Relaxed point defects in NbB (Pnma)

Each is one defect in a periodic cell, named by the atoms that it adds and removes. Nearby atoms may have rearranged, and its site needn't be the most stable one. Unless it was free, the lattice is the bulk crystal's, which may come from another functional.

One interstitial O atom (B8Nb8O), relaxed in r2SCAN with the lattice free:
17
Lattice="-6.1751 0 -4.8358 6.246 -3.1478 -0.0918 -12.4919 -0.0001 0.1836" pbc="T T T"
B -15.722 -0.745 -4.335
B -9.435 -0.745 -4.279
Nb -5.039 -2.304 -4.181
Nb -11.285 -2.334 -4.089
Nb -1.882 -2.355 -3.113
Nb -8.128 -2.283 -3.022
B -6.334 -0.745 -2.805
B -12.447 -0.745 -2.744
O -2.334 -0.745 -2.109
B 0.252 -2.297 -1.977
B -5.994 -2.341 -1.886
Nb -10.331 -0.745 -1.693
Nb -4.273 -0.745 -1.652
Nb -1.032 -0.745 -0.575
Nb -7.328 -0.745 -0.537
B 3.281 -2.293 -0.386
B -2.965 -2.345 -0.294
